Relaxed point defects in Sc2SiS (I41/amd)

Each is one defect in a periodic cell, named by the atoms that it adds and removes. Nearby atoms may have rearranged, and its site needn't be the most stable one. Unless it was free, the lattice is the bulk crystal's, which may come from another functional.

One S vacancy (S11Sc24Si12, net moment 1 μB), relaxed in HSE06:
47
Lattice="2.6718 -8.0153 -5.3438 2.6718 8.0153 -5.3438 8.0153 -2.6718 5.3438" pbc="T T T"
Sc 5.344 0 -8.096
Si 5.342 -2.656 -7.982
Si 5.344 2.656 -7.982
Sc 8.143 -0.001 -5.372
S 5.348 -5.364 -5.342
Sc 2.68 -5.345 -5.343
Sc 5.343 -2.801 -5.313
Si 2.688 -2.66 -5.342
Si 8.002 -2.657 -5.345
Sc 10.686 -2.684 -5.344
Si 2.683 2.66 -5.343
Si 8 2.655 -5.34
Sc 5.345 2.801 -5.31
S 5.34 -8.015 -2.675
Sc 8.037 -8.014 -2.664
Sc 5.342 -5.365 -2.661
Si 8.015 -5.344 -2.667
Sc 10.689 -5.339 -2.675
Sc 2.675 -2.665 -2.677
S 5.339 -2.666 -2.673
Sc 7.993 -2.669 -2.682
S 10.693 -2.671 -2.672
Si 2.684 0 -2.711
Si 8.001 0.001 -2.706
Sc 10.695 -0.005 -2.669
Sc 2.681 2.666 -2.674
S 5.342 2.667 -2.673
Sc 8.012 2.67 -2.667
S 10.687 2.671 -2.669
Sc 5.337 5.363 -2.665
Sc 5.343 0.001 -2.598
S 8.04 -8.015 0.005
Sc 8.017 -5.345 0.01
S 2.667 -2.652 0.001
Sc 5.334 -2.672 -0.001
S 7.992 -2.673 -0.009
Sc 10.557 -2.671 -0.039
Sc 2.674 0 -0.012
Si 5.346 0 0.017
Sc 8.017 0.014 0
Sc 5.354 2.672 0.004
S 8.016 2.672 0.001
Sc 10.674 2.673 -0.002
Si 5.341 -2.671 2.671
Sc 8.007 -2.673 2.655
S 8.021 0 2.671
Si 8.019 -2.672 5.318
